Relaxed point defects in SbMg2Au3O6 (C2/m)

Each is one defect in a periodic cell, named by the atoms that it adds and removes. Nearby atoms may have rearranged, and its site needn't be the most stable one. Unless it was free, the lattice is the bulk crystal's, which may come from another functional.

One Sb vacancy (Au18Mg12O36Sb5, charge -5), loosely relaxed in r2SCAN:
71
Lattice="-7.2049 0 6.162 -5.4014 9.3473 0.0027 -8.9992 0 -6.1537" pbc="T T T"
O -12.549 6.145 -5.129
O -10.022 1.778 -5.023
Au -9.936 1.584 -3.081
Au -7.206 3.144 -3.071
Au -12.595 3.156 -3.083
Au -9.897 4.682 -3.092
Au -12.597 6.2 -3.068
Au -15.342 7.753 -3.074
Au -9.897 7.803 -3.077
Au -12.526 9.342 -3.089
O -2.032 0.002 -1.12
O -15.155 1.809 -1.137
O -12.486 -0.001 -1.013
O -9.911 1.487 -0.994
O -4.595 1.52 -1.002
O -12.577 3.209 -0.998
O -7.258 3.166 -1.001
O -4.435 4.627 -0.998
O -15.219 4.733 -0.991
O -9.83 4.669 -1.007
O -18.003 6.152 -0.99
O -12.634 6.173 -0.987
O -7.259 6.15 -1.028
O -9.991 7.812 -0.996
O -15.309 7.862 -0.988
O -12.55 9.34 -0.997
Sb -10.797 -0.001 0.011
Mg -13.628 1.47 0.001
Mg -8.101 1.545 -0.002
Mg -2.576 1.486 0.005
Mg -16.207 2.963 0.003
Mg -10.792 3.106 -0.014
Mg -5.404 3.104 0.009
Sb -13.507 4.652 -0.006
Sb -8.095 4.689 0.007
Mg -16.2 6.238 -0.007
Mg -10.812 6.236 0.016
Mg -5.396 6.379 -0.002
Mg -13.503 7.797 0.006
Mg -19.026 7.853 -0.002
Mg -7.979 7.869 0.004
Sb -10.806 9.341 -0.009
O -9.054 0.002 1.001
O -11.612 1.529 0.998
O -6.295 1.479 0.99
O -14.343 3.19 1.029
O -8.969 3.17 0.99
O -3.601 3.188 0.993
O -6.384 4.609 0.993
O -17.167 4.716 1.002
O -11.772 4.674 1.01
O -9.024 6.136 0.998
O -14.346 6.174 1.003
O -17.009 7.822 1.004
O -11.693 7.854 0.997
O -9.118 9.343 1.017
O -6.447 7.533 1.139
O -19.573 9.336 1.123
Au -9.071 0.005 3.094
Au -11.704 1.543 3.08
Au -6.256 1.59 3.076
Au -9.001 3.146 3.071
Au -11.704 4.663 3.095
Au -6.299 4.671 3.078
Au -14.397 6.2 3.073
Au -9.004 6.188 3.085
Au -11.663 7.76 3.084
Au -9.001 9.345 3.08
O -11.58 7.565 5.026
O -9.053 3.196 5.131
Sb -9.904 4.67 6.16

One Sb vacancy (Au18Mg12O36Sb5, charge -4, atomic moments summing to 1 μB), loosely relaxed in r2SCAN:
71
Lattice="-7.2049 0 6.162 -5.4014 9.3473 0.0027 -8.9992 0 -6.1537" pbc="T T T"
O -12.551 6.149 -5.131
O -10.012 1.765 -5.018
Au -9.927 1.574 -3.08
Au -7.201 3.144 -3.072
Au -12.588 3.153 -3.083
Au -9.898 4.681 -3.089
Au -12.597 6.204 -3.071
Au -15.353 7.745 -3.075
Au -9.895 7.821 -3.078
Au -12.523 9.332 -3.096
O -2.01 0.004 -1.12
O -15.162 1.791 -1.139
O -12.488 -0.001 -1.016
O -9.912 1.485 -0.993
O -4.593 1.514 -1.01
O -12.58 3.203 -1.001
O -7.256 3.167 -1.004
O -4.431 4.628 -1.004
O -15.219 4.728 -0.996
O -9.829 4.668 -1.007
O -18.003 6.154 -0.994
O -12.636 6.173 -0.992
O -7.26 6.153 -1.027
O -9.986 7.818 -1.006
O -15.315 7.859 -0.991
O -12.548 9.341 -1.005
Sb -10.797 0 0.011
Mg -13.626 1.473 0.002
Mg -8.1 1.547 -0.002
Mg -2.571 1.489 0.011
Mg -16.207 2.962 0.008
Mg -10.792 3.107 -0.01
Mg -5.401 3.109 0.004
Sb -13.506 4.652 -0.006
Sb -8.097 4.689 0.008
Mg -16.202 6.233 -0.002
Mg -10.811 6.235 0.013
Mg -5.396 6.381 -0.006
Mg -13.503 7.795 0.005
Mg -19.031 7.852 -0.008
Mg -7.979 7.867 0.001
Sb -10.807 9.342 -0.008
O -9.056 0.001 1.009
O -11.617 1.523 1.008
O -6.288 1.482 0.993
O -14.343 3.189 1.029
O -8.968 3.169 0.995
O -3.6 3.187 0.997
O -6.384 4.614 0.998
O -17.172 4.715 1.007
O -11.774 4.674 1.01
O -9.022 6.14 1.003
O -14.348 6.174 1.006
O -17.011 7.828 1.013
O -11.691 7.857 0.996
O -9.115 9.343 1.019
O -6.441 7.552 1.141
O -19.594 9.337 1.123
Au -9.075 0.011 3.099
Au -11.705 1.524 3.081
Au -6.244 1.601 3.077
Au -9.002 3.14 3.074
Au -11.703 4.662 3.092
Au -6.299 4.671 3.078
Au -14.399 6.197 3.074
Au -9.011 6.191 3.085
Au -11.671 7.771 3.082
Au -9.001 9.345 3.08
O -11.59 7.578 5.021
O -9.052 3.193 5.134
Sb -9.904 4.67 6.16

One Au vacancy (Au17Mg12O36Sb6, charge -1), relaxed in r2SCAN:
71
Lattice="-7.2049 0 6.162 -5.4014 9.3473 0.0027 -8.9992 0 -6.1537" pbc="T T T"
Sb -11.657 4.675 -6.119
O -9.871 1.492 -5.136
O -12.574 6.181 -5.137
Au -12.602 0.01 -3.074
Au -7.199 0.001 -3.076
Au -9.895 1.522 -3.073
Au -12.587 3.168 -3.076
Au -7.212 3.164 -3.075
Au -12.585 6.186 -3.076
Au -15.301 7.814 -3.067
Au -9.901 7.828 -3.078
O -12.53 0.009 -0.999
O -1.727 0 -1.004
O -15.35 1.516 -0.988
O -9.929 1.487 -1.011
O -4.546 1.496 -1.006
O -12.639 3.177 -1.008
O -7.226 3.164 -1.014
O -15.216 4.676 -1.009
O -9.817 4.671 -0.977
O -4.398 4.674 -0.99
O -18.068 6.206 -1.012
O -12.638 6.17 -1.009
O -7.225 6.176 -1.014
O -15.352 7.835 -0.989
O -9.929 7.853 -1.015
O -12.53 9.34 -0.998
Sb -16.205 0.007 0.009
Sb -10.802 0 0.004
Mg -13.501 1.57 0.008
Mg -8.093 1.558 0.003
Mg -2.709 1.563 0.001
Mg -10.77 3.145 -0.04
Mg -5.4 3.126 0.003
Sb -13.502 4.674 0.006
Sb -8.142 4.671 -0.03
Mg -10.771 6.196 -0.038
Mg -5.4 6.22 -0.001
Mg -18.911 7.788 0.009
Mg -13.504 7.776 0.004
Mg -8.092 7.782 0.002
Sb -10.8 9.338 0.002
Mg -16.232 3.149 0.051
Mg -16.233 6.2 0.051
O -14.476 0.006 1.01
O -11.652 1.512 1.002
O -6.259 1.486 1.013
O -8.937 3.141 1.024
O -14.366 3.176 1.02
O -3.574 3.168 1.017
O -17.186 4.675 0.989
O -11.788 4.671 1.02
O -6.401 4.67 0.993
O -14.367 6.17 1.02
O -8.936 6.202 1.023
O -11.654 7.83 0.999
O -6.255 7.849 1.009
O -17.076 7.86 1.023
O -14.475 9.338 1.01
O -9.074 9.345 1.007
Au -11.7 1.533 3.079
Au -6.303 1.524 3.089
Au -9 3.133 3.083
Au -11.696 4.672 3.097
Au -6.308 4.674 3.067
Au -14.413 6.181 3.087
Au -9.003 6.214 3.083
Au -11.698 7.823 3.076
Au -14.401 9.339 3.085
O -9.069 3.144 5.142
O -11.746 7.859 5.152

One interstitial O atom (Au18Mg12O37Sb6, charge -2), loosely relaxed in r2SCAN:
73
Lattice="-7.2049 0 6.162 -5.4014 9.3473 0.0027 -8.9992 0 -6.1537" pbc="T T T"
Sb -14.39 9.339 -6.102
O -12.591 6.131 -5.193
O -9.851 1.496 -5.092
Au -7.142 0.005 -3.099
Au -12.633 3.178 -3.125
Au -7.252 3.176 -3.111
Au -9.902 4.614 -3.117
Au -12.641 6.192 -3.109
Au -10.07 7.51 -3.088
Au -9.914 1.492 -2.976
Au -15.313 7.855 -2.966
Au -17.955 9.337 -2.98
O -7.055 0.006 -1.055
O -12.681 3.24 -1.08
O -18.075 6.117 -1.076
O -15.346 1.493 -0.981
O -4.509 1.507 -0.979
O -7.241 3.184 -1.024
O -15.25 4.682 -1.028
O -9.817 4.671 -1.018
O -4.443 4.666 -1.031
O -12.668 6.194 -1.022
O -7.225 6.179 -1.004
O -9.91 7.828 -0.986
O -7.078 9.333 -0.962
O -9.952 1.461 -0.902
O -15.367 7.894 -0.894
O -17.891 9.338 -0.896
Mg -13.504 1.575 -0.067
Mg -10.81 3.128 -0.075
Mg -16.221 6.226 -0.06
Mg -8.085 1.546 -0.047
Mg -2.687 1.534 0.007
Mg -16.215 3.102 -0.011
Mg -5.396 3.099 -0.028
Sb -13.519 4.696 -0.015
Sb -8.1 4.669 -0.014
Mg -10.801 6.246 -0.039
Mg -5.402 6.229 0.003
Mg -18.904 7.766 -0.047
Mg -13.493 7.809 -0.044
Mg -8.084 7.792 0.011
Sb -10.762 9.346 -0.007
Sb -10.813 0.007 0.407
O -11.807 1.76 0.916
O -14.46 -0.001 1.014
O -8.814 0.002 0.959
O -6.233 1.507 0.993
O -14.402 3.204 0.969
O -8.954 3.183 0.997
O -3.564 3.16 0.975
O -17.193 4.625 0.953
O -11.779 4.722 0.956
O -6.371 4.663 0.986
O -14.379 6.173 1.004
O -8.954 6.173 0.98
O -17.209 7.589 0.955
O -11.629 7.844 0.992
O -6.249 7.834 1.075
O -9.049 9.336 1.052
O -10.834 0.021 2.395
Au -11.72 4.735 3.043
Au -9.026 6.167 3.032
Au -6.258 1.52 3.078
Au -11.892 1.87 3.061
Au -9.006 3.112 3.062
Au -6.313 4.685 3.058
Au -14.414 6.214 3.077
Au -11.659 7.802 3.083
Au -14.099 9.337 3.081
O -9.052 3.129 5.132
O -11.746 7.841 5.183
Sb -9.915 4.651 6.121

One interstitial O atom (Au18Mg12O37Sb6, charge -1, atomic moments summing to 0.9 μB), loosely relaxed in r2SCAN:
73
Lattice="-7.2049 0 6.162 -5.4014 9.3473 0.0027 -8.9992 0 -6.1537" pbc="T T T"
Sb -14.386 9.337 -6.103
O -12.577 6.133 -5.173
O -9.847 1.494 -5.094
Au -7.164 0.002 -3.091
Au -12.626 3.168 -3.12
Au -7.241 3.171 -3.103
Au -9.897 4.606 -3.112
Au -12.637 6.182 -3.099
Au -10.032 7.473 -3.117
Au -12.56 0.001 -2.997
Au -9.917 1.49 -2.985
Au -15.319 7.859 -2.978
O -12.668 3.232 -1.07
O -18.072 6.116 -1.068
O -7.074 0.006 -1.047
O -15.342 1.489 -0.987
O -4.519 1.517 -1.013
O -7.239 3.177 -1.027
O -15.237 4.673 -1.029
O -9.813 4.679 -1.03
O -4.439 4.665 -1.026
O -12.654 6.194 -1.027
O -7.222 6.176 -1.011
O -9.915 7.826 -1.009
O -7.08 9.334 -0.965
O -9.96 1.46 -0.909
O -15.363 7.898 -0.907
O -17.893 9.346 -0.899
Mg -13.505 1.577 -0.061
Mg -10.8 3.138 -0.083
Mg -16.208 6.217 -0.077
Sb -5.364 0 -0.021
Mg -8.096 1.543 -0.033
Mg -2.685 1.537 0
Mg -16.208 3.098 -0.007
Mg -5.397 3.099 -0.015
Sb -13.51 4.693 -0.012
Sb -8.094 4.672 -0.014
Mg -5.398 6.229 0.006
Mg -10.798 6.251 -0.023
Mg -18.903 7.766 -0.049
Mg -13.499 7.813 -0.033
Mg -8.084 7.792 0.008
Sb -10.829 0.005 0.359
O -11.781 1.757 0.929
O -17.176 7.602 0.944
O -8.886 0.001 0.992
O -6.237 1.498 0.993
O -14.389 3.2 0.984
O -8.956 3.188 0.995
O -3.561 3.157 0.978
O -17.185 4.628 0.97
O -11.776 4.72 0.971
O -6.369 4.664 0.99
O -14.372 6.173 1.001
O -8.954 6.172 0.982
O -11.634 7.851 0.993
O -19.857 9.344 1.024
O -9.056 9.342 1.035
O -6.247 7.833 1.07
O -10.996 0.025 2.454
Au -11.851 1.888 3.029
Au -9.019 6.174 3.036
Au -6.26 1.517 3.076
Au -8.99 3.132 3.062
Au -11.714 4.739 3.055
Au -6.306 4.681 3.059
Au -14.397 6.209 3.073
Au -11.661 7.809 3.08
Au -14.143 9.335 3.098
O -9.043 3.136 5.132
O -11.742 7.839 5.177
Sb -9.909 4.648 6.129

One interstitial Mg atom (Au18Mg13O36Sb6, charge +2), loosely relaxed in r2SCAN:
73
Lattice="-7.2049 0 6.162 -5.4014 9.3473 0.0027 -8.9992 0 -6.1537" pbc="T T T"
Sb -8.999 0.014 -6.132
O -9.846 1.501 -5.104
O -12.551 6.156 -5.139
Au -7.093 0.186 -3.133
Au -12.607 3.11 -3.056
Au -12.502 6.025 -3.109
Au -15.529 7.826 -3.134
Au -9.901 7.844 -3.05
Au -12.598 0.071 -3.05
Au -9.886 1.51 -3.042
Au -7.202 3.139 -3.046
Au -9.905 4.617 -3.048
Au -15.291 4.676 -3.041
Mg -13.515 7.792 -1.483
O -12.532 0.009 -0.982
O -1.744 0.026 -0.951
O -7.091 0.064 -1.031
O -15.357 1.506 -0.993
O -9.926 1.484 -0.977
O -4.531 1.517 -0.982
O -12.635 3.17 -0.984
O -7.239 3.178 -0.974
O -15.214 4.697 -0.974
O -9.822 4.663 -0.977
O -4.428 4.673 -0.992
O -12.603 6.117 -1.018
O -18.036 6.168 -0.979
O -7.252 6.158 -0.957
O -15.422 7.852 -1.022
O -9.958 7.856 -0.987
Sb -10.823 0.019 0.032
Sb -5.38 0.02 0.021
Mg -13.508 1.566 -0.006
Mg -8.102 1.572 0.03
Mg -16.204 3.119 0.033
Mg -10.802 3.12 0.027
Mg -5.402 3.122 0.029
Sb -13.503 4.65 0.031
Sb -2.696 4.659 0.003
Mg -16.217 6.223 0.04
Mg -10.791 6.226 0.027
Mg -5.401 6.22 0.027
Mg -8.113 7.788 0.012
Mg -2.696 1.571 0.061
Sb -8.107 4.66 0.054
Mg -18.892 7.786 0.051
O -14.46 0.021 1.008
O -3.672 0.007 1.037
O -11.675 1.516 1.038
O -6.279 1.48 1.033
O -14.368 3.165 1.038
O -8.975 3.169 1.05
O -3.567 3.175 1.031
O -17.185 4.663 1.043
O -11.792 4.695 1.039
O -6.377 4.667 1.05
O -8.972 6.168 1.045
O -6.279 7.843 0.993
O -17.046 7.855 1.047
O -9.111 0.061 1.082
O -14.401 6.119 1.084
O -11.588 7.853 1.079
Mg -13.491 7.797 1.565
Au -6.323 1.516 3.098
Au -11.706 1.582 3.109
Au -9.002 3.174 3.113
Au -11.714 4.688 3.107
Au -9.002 6.161 3.111
Au -9.109 0.206 3.187
Au -14.515 6.032 3.175
Au -11.468 7.831 3.194
O -9.032 3.167 5.173
O -11.724 7.846 5.22

One interstitial Sb atom (Au18Mg12O36Sb7, charge +3), loosely relaxed in r2SCAN:
73
Lattice="-7.2049 0 6.162 -5.4014 9.3473 0.0027 -8.9992 0 -6.1537" pbc="T T T"
Sb -14.391 9.335 -6.083
O -12.554 6.173 -5.173
O -9.859 1.508 -5.1
Au -9.912 1.51 -3.077
Au -7.135 3.173 -3.115
Au -12.33 3.286 -3.08
Au -15.294 4.703 -3.079
Au -9.838 4.667 -3.096
Au -12.649 6.19 -3.108
Au -10.204 7.647 -3.142
Au -12.605 9.313 -3.129
Au -15.307 7.807 -3.045
O -7.188 3.218 -1.059
O -12.514 9.276 -1.102
O -12.514 0.007 -1.016
O -10.006 1.513 -1.04
O -4.557 1.491 -0.978
O -12.569 3.192 -1.012
O -15.211 4.667 -1.02
O -9.795 4.661 -1.029
O -4.414 4.665 -1.028
O -18.027 6.173 -1.037
O -12.636 6.154 -1.036
O -7.217 6.174 -1.016
O -15.341 7.848 -0.983
O -9.992 7.783 -1.029
O -1.726 0.039 -0.863
O -15.363 1.492 -0.892
Mg -8.109 1.566 -0.408
Mg -18.903 7.784 -0.055
Mg -13.501 7.753 -0.066
Sb -10.819 9.296 -0.05
Sb -10.798 0.002 0.003
Mg -13.488 1.546 0.047
Mg -16.195 3.111 0.03
Mg -10.786 3.118 0.019
Mg -5.392 3.125 0.003
Sb -13.481 4.669 -0.009
Sb -8.081 4.681 -0.019
Mg -16.191 6.22 -0.005
Mg -10.799 6.195 -0.002
Mg -5.383 6.225 -0.012
Mg -2.699 1.563 0.053
Mg -8.083 7.775 0.102
O -8.943 0.09 0.902
O -6.454 1.387 0.938
O -14.326 3.177 1.002
O -8.936 3.156 0.968
O -3.523 3.198 1.011
O -17.164 4.675 0.997
O -11.759 4.675 1.02
O -6.371 4.661 1.015
O -14.347 6.159 1.013
O -8.963 6.152 1.016
O -17.085 7.83 0.979
O -11.694 7.832 1.007
O -19.842 9.299 1.009
O -9.139 9.32 1.026
O -11.63 1.48 1.052
O -6.225 7.802 1.053
Sb -7.779 0.826 2.514
Au -9.018 3.197 3.034
Au -11.699 1.497 3.111
Au -11.677 4.678 3.078
Au -14.363 6.106 3.073
Au -8.999 6.178 3.069
Au -11.735 7.852 3.065
Au -8.998 9.293 3.081
Au -5.554 1.967 3.331
Au -15.127 8.728 3.439
O -9.041 3.178 5.106
O -11.763 7.862 5.123
Sb -9.887 4.683 6.132

One interstitial Sb atom (Au18Mg12O36Sb7, charge +2, atomic moments summing to 0.8 μB), loosely relaxed in r2SCAN:
73
Lattice="-7.2049 0 6.162 -5.4014 9.3473 0.0027 -8.9992 0 -6.1537" pbc="T T T"
Sb -14.404 9.333 -6.077
O -12.553 6.164 -5.171
O -9.867 1.515 -5.086
Au -9.926 1.51 -3.072
Au -7.144 3.168 -3.119
Au -12.297 3.299 -3.068
Au -15.301 4.72 -3.076
Au -9.823 4.68 -3.097
Au -12.651 6.189 -3.103
Au -10.185 7.643 -3.121
Au -12.598 9.292 -3.142
Au -15.312 7.8 -3.036
O -7.199 3.221 -1.064
O -12.509 9.24 -1.127
O -10.024 1.525 -1.044
O -4.548 1.49 -0.98
O -12.565 3.199 -1
O -15.212 4.676 -1.01
O -9.798 4.67 -1.027
O -4.419 4.654 -1.02
O -18.032 6.167 -1.033
O -12.633 6.154 -1.027
O -7.22 6.179 -1.006
O -15.35 7.835 -0.977
O -9.981 7.777 -1.023
O -17.908 9.346 -1.002
O -15.375 1.474 -0.866
O -1.735 0.014 -0.833
Mg -8.114 1.547 -0.428
Mg -18.903 7.781 -0.051
Mg -13.506 7.76 -0.058
Sb -10.823 9.295 -0.061
Sb -10.787 0.002 0.019
Mg -13.499 1.534 0.029
Mg -16.193 3.098 0.026
Mg -10.79 3.117 0.026
Mg -5.405 3.1 0.034
Sb -13.484 4.67 -0.003
Sb -8.082 4.682 -0.019
Mg -16.194 6.22 0.004
Mg -10.801 6.2 0.005
Mg -5.385 6.22 -0.007
Mg -2.699 1.548 0.054
Mg -8.086 7.781 0.081
O -8.932 0.111 0.843
O -6.475 1.383 0.859
O -11.642 1.485 1.047
O -14.326 3.173 0.997
O -8.946 3.171 0.969
O -3.515 3.193 1.014
O -17.161 4.673 0.995
O -11.759 4.68 1.027
O -6.372 4.66 1.009
O -14.346 6.158 1.02
O -8.963 6.156 1.017
O -17.091 7.823 0.989
O -11.696 7.832 1.007
O -19.843 9.284 1.006
O -9.151 9.316 1.026
O -6.223 7.791 1.066
Sb -7.71 0.87 2.556
Au -9.025 3.209 3.036
Au -11.702 1.513 3.11
Au -11.685 4.678 3.086
Au -14.359 6.121 3.085
Au -9.003 6.185 3.07
Au -11.728 7.845 3.073
Au -9.004 9.291 3.089
Au -5.531 2.013 3.283
Au -15.098 8.779 3.33
O -9.039 3.174 5.109
O -11.765 7.848 5.132
Sb -9.889 4.674 6.134

O in place of one Mg atom (Au18Mg11O37Sb6, charge -2), loosely relaxed in r2SCAN:
72
Lattice="-7.2049 0 6.162 -5.4014 9.3473 0.0027 -8.9992 0 -6.1537" pbc="T T T"
Sb -9.004 0.014 -6.151
Sb -11.623 4.766 -6.019
O -9.975 1.307 -5.071
O -12.608 6.23 -5.087
Au -9.903 1.482 -3.063
Au -12.575 3.161 -3.078
Au -7.149 3.188 -3.095
Au -15.27 4.685 -3.077
Au -15.3 7.81 -3.068
Au -12.606 9.344 -3.066
Au -9.898 4.792 -2.986
Au -12.608 6.243 -3.012
Au -9.888 7.848 -3.042
Au -18.009 9.337 -3.039
O -15.263 1.342 -1.062
O -15.121 4.9 -1.069
O -12.52 0.031 -0.982
O -4.577 1.444 -0.989
O -9.927 1.518 -1.004
O -12.624 3.194 -1.019
O -7.182 3.184 -1.036
O -9.806 4.692 -0.961
O -4.329 4.684 -0.962
O -7.208 6.169 -0.99
O -18.048 6.269 -0.965
O -9.93 7.821 -0.957
O -15.336 7.887 -0.989
O -7.133 9.236 -0.999
O -12.531 9.316 -0.99
O -12.581 6.192 -0.95
Mg -8.074 1.548 -0.058
Sb -10.796 0.031 0.017
Mg -13.559 1.599 -0.003
Mg -10.816 3.134 -0.019
Mg -5.336 3.11 -0.022
Sb -13.526 4.672 0.016
Sb -8.056 4.669 -0.015
Mg -16.179 6.247 0.004
Mg -5.373 6.227 0.018
Mg -18.904 7.837 0.039
Mg -13.505 7.776 0.018
Sb -10.812 9.321 0.028
Mg -2.689 1.486 0.095
Mg -10.79 6.218 0.064
Mg -8.079 7.763 0.052
O -8.93 3.143 0.869
O -14.476 0.011 1.035
O -9.057 0.013 1.005
O -11.663 1.528 1.005
O -6.268 1.5 0.999
O -3.52 3.175 1.005
O -6.347 4.631 1.002
O -11.755 4.683 1.025
O -8.924 6.132 1.048
O -14.342 6.201 1.042
O -6.24 7.795 1.02
O -17.055 7.914 1.042
O -9.099 9.302 1.046
O -14.217 3.177 1.055
O -11.67 7.841 1.05
O -17.235 5.08 1.217
Au -9.109 2.943 2.835
Au -11.757 1.493 3.088
Au -6.31 1.482 3.072
Au -11.64 4.684 3.111
Au -14.369 6.205 3.097
Au -8.978 6.161 3.131
Au -11.691 7.803 3.128
Au -14.401 9.276 3.093
O -9.449 2.616 4.729
O -11.733 7.815 5.19
O -8.556 3.512 5.488

O in place of one Mg atom (Au18Mg11O37Sb6, charge -4), loosely relaxed in r2SCAN:
72
Lattice="-7.2049 0 6.162 -5.4014 9.3473 0.0027 -8.9992 0 -6.1537" pbc="T T T"
O -12.629 6.118 -5.156
O -9.941 1.05 -4.949
Au -12.591 3.137 -3.102
Au -7.165 3.177 -3.116
Au -12.609 6.194 -3.101
Au -15.276 7.762 -3.098
Au -9.836 7.871 -3.052
Au -17.976 9.333 -3.08
Au -12.566 9.29 -3.058
Au -9.826 1.428 -3.006
Au -9.923 4.875 -2.986
O -4.693 1.414 -1.065
O -7.208 3.174 -1.052
O -15.09 4.89 -1.087
O -15.21 1.306 -1.042
O -9.885 1.543 -0.97
O -12.583 3.177 -1.034
O -9.8 4.644 -0.954
O -4.469 4.803 -0.991
O -17.982 6.167 -1.019
O -12.565 6.178 -1.002
O -7.241 6.178 -1.006
O -9.908 7.82 -0.968
O -15.307 7.875 -1.006
O -17.888 9.336 -1.014
O -12.538 9.295 -0.977
O -7.068 9.337 -1.009
Mg -5.297 3.129 -0.127
Sb -10.767 0.029 -0.01
Mg -13.51 1.563 -0.013
Mg -8.041 1.55 -0.019
Mg -2.363 1.756 -0.011
Mg -10.782 3.135 0.021
Sb -18.703 4.535 0.026
Sb -13.495 4.657 -0.014
Sb -8.056 4.662 -0.013
Mg -16.165 6.198 0.013
Mg -10.774 6.218 0.019
Mg -5.361 6.192 0.023
Mg -13.484 7.761 -0.006
Mg -8.059 7.816 0.024
Sb -21.533 9.297 0.022
Sb -10.784 9.333 0.028
O -17.26 3.322 0.15
Mg -18.849 7.679 0.076
O -8.877 3.138 0.934
O -9.032 0.008 1.001
O -11.639 1.532 0.969
O -6.265 1.49 1.014
O -3.647 3.132 1.018
O -14.154 3.155 1.038
O -6.369 4.612 0.996
O -11.744 4.699 1.009
O -14.315 6.188 1.014
O -8.926 6.154 1.015
O -6.227 7.723 0.977
O -11.651 7.828 1.027
O -17.007 7.962 1.028
O -19.796 9.285 1.033
O -9.066 9.329 1.01
O -17.405 5.49 1.335
Au -9.231 3.101 2.935
Au -11.778 1.479 3.041
Au -8.965 0.006 3.083
Au -6.296 1.483 3.086
Au -6.275 4.652 3.063
Au -11.727 4.754 3.117
Au -14.38 6.211 3.08
Au -8.958 6.165 3.09
Au -11.669 7.798 3.107
O -10.044 3.04 4.7
O -11.689 7.79 5.17

O in place of one Mg atom (Au18Mg11O37Sb6, charge -3, atomic moments summing to 0.9 μB), relaxed in r2SCAN:
72
Lattice="-7.2049 0 6.162 -5.4014 9.3473 0.0027 -8.9992 0 -6.1537" pbc="T T T"
O -12.586 6.143 -5.148
O -9.945 1.159 -4.985
Au -12.572 3.144 -3.085
Au -7.15 3.177 -3.105
Au -15.264 4.665 -3.081
Au -12.585 6.201 -3.081
Au -15.276 7.777 -3.088
Au -9.852 7.845 -3.054
Au -17.976 9.337 -3.072
Au -12.572 9.305 -3.06
Au -9.847 1.438 -3.013
Au -9.917 4.82 -2.978
O -15.089 4.894 -1.079
O -15.213 1.318 -1.049
O -4.625 1.439 -1.025
O -9.9 1.523 -0.97
O -12.588 3.178 -1.02
O -7.198 3.18 -1.042
O -4.442 4.766 -0.968
O -18 6.168 -1.014
O -12.562 6.183 -0.989
O -7.224 6.179 -1.002
O -9.907 7.829 -0.968
O -15.312 7.871 -1.001
O -17.896 9.335 -1.002
O -12.523 9.309 -0.981
O -7.087 9.331 -1.009
O -9.804 4.662 -0.948
O -17.302 3.331 -0.17
Mg -5.332 3.123 -0.054
Sb -10.778 0.012 0.005
Mg -8.053 1.547 -0.028
Mg -13.519 1.571 -0.005
Mg -2.522 1.649 0.009
Mg -10.788 3.126 0.019
Sb -18.774 4.597 0.016
Sb -13.496 4.663 -0.001
Sb -8.054 4.67 -0.014
Mg -16.167 6.203 0.011
Mg -10.775 6.222 0.035
Mg -5.357 6.211 0.03
Mg -18.871 7.73 0.042
Mg -13.482 7.764 0
Mg -8.057 7.808 0.025
Sb -21.556 9.33 0.023
Sb -10.783 9.336 0.027
O -8.882 3.139 0.92
O -9.041 0 1.006
O -3.655 0.006 1.009
O -11.647 1.511 0.991
O -6.262 1.5 1.011
O -14.181 3.165 1.043
O -3.589 3.152 1.016
O -6.363 4.627 1.006
O -11.744 4.695 1.021
O -14.318 6.192 1.025
O -8.92 6.16 1.018
O -11.643 7.839 1.035
O -6.227 7.76 0.991
O -17.027 7.907 1.026
O -19.819 9.304 1.036
O -17.321 5.238 1.273
Au -9.207 3.093 2.904
Au -11.764 1.474 3.068
Au -6.292 1.485 3.084
Au -11.714 4.741 3.123
Au -14.373 6.212 3.086
Au -8.955 6.165 3.09
Au -11.669 7.807 3.114
Au -14.37 9.341 3.088
O -9.913 3.021 4.715
O -11.709 7.802 5.175

O in place of one Sb atom (Au18Mg12O37Sb5, charge -3, atomic moments summing to 1.9 μB), loosely relaxed in r2SCAN:
72
Lattice="-7.2049 0 6.162 -5.4014 9.3473 0.0027 -8.9992 0 -6.1537" pbc="T T T"
O -9.584 0.97 -5.851
O -12.546 6.145 -5.126
O -10.09 1.934 -4.903
Au -7.205 3.129 -3.088
Au -12.575 3.156 -3.084
Au -9.883 4.667 -3.094
Au -12.591 6.188 -3.067
Au -15.342 7.736 -3.07
Au -9.906 7.786 -3.066
Au -12.508 9.325 -3.096
Au -9.912 1.543 -2.961
O -15.025 1.843 -1.218
O -7.56 9.267 -1.175
O -4.592 1.502 -1.025
O -12.55 3.204 -1.001
O -7.252 3.151 -1.016
O -9.821 4.649 -1.012
O -4.423 4.625 -1.001
O -15.211 4.723 -1.012
O -18 6.148 -0.992
O -7.249 6.136 -1.031
O -12.63 6.159 -0.989
O -15.308 7.843 -0.985
O -9.993 7.792 -0.997
O -17.868 9.325 -1.014
O -12.538 9.322 -1.012
O -9.898 1.468 -0.935
Mg -2.655 1.488 -0.123
Mg -16.165 3.002 -0.148
Mg -13.57 1.471 0.012
Mg -8.083 1.529 0.011
Mg -10.781 3.1 0.019
Mg -5.397 3.101 -0.005
Sb -13.498 4.64 -0.007
Sb -18.9 4.672 0.01
Sb -8.088 4.672 0.001
Mg -16.196 6.22 0.001
Mg -10.808 6.212 0.019
Mg -5.39 6.367 -0.005
Mg -19.026 7.845 -0.003
Mg -13.492 7.773 -0.001
Mg -7.994 7.814 0.047
Sb -16.19 9.311 0.037
Sb -10.801 9.319 -0.012
O -3.694 0.007 1.01
O -11.612 1.501 1.015
O -6.277 1.467 0.967
O -14.367 3.167 1.007
O -8.951 3.157 1.002
O -3.577 3.167 0.99
O -6.376 4.597 0.992
O -17.162 4.685 1
O -11.775 4.657 1.025
O -9.017 6.12 1.004
O -14.343 6.153 1.011
O -17.019 7.804 1.027
O -11.677 7.844 1.01
O -14.433 9.316 1.007
O -19.588 9.346 1.123
O -6.437 7.516 1.154
Au -6.195 1.587 3.021
Au -11.711 1.513 3.074
Au -8.993 3.136 3.067
Au -11.701 4.659 3.099
Au -6.289 4.676 3.062
Au -14.392 6.174 3.076
Au -9.005 6.18 3.087
Au -11.657 7.763 3.095
Au -14.461 9.304 3.068
Au -8.984 9.319 3.078
O -11.604 7.607 5.034
O -9.047 3.177 5.129
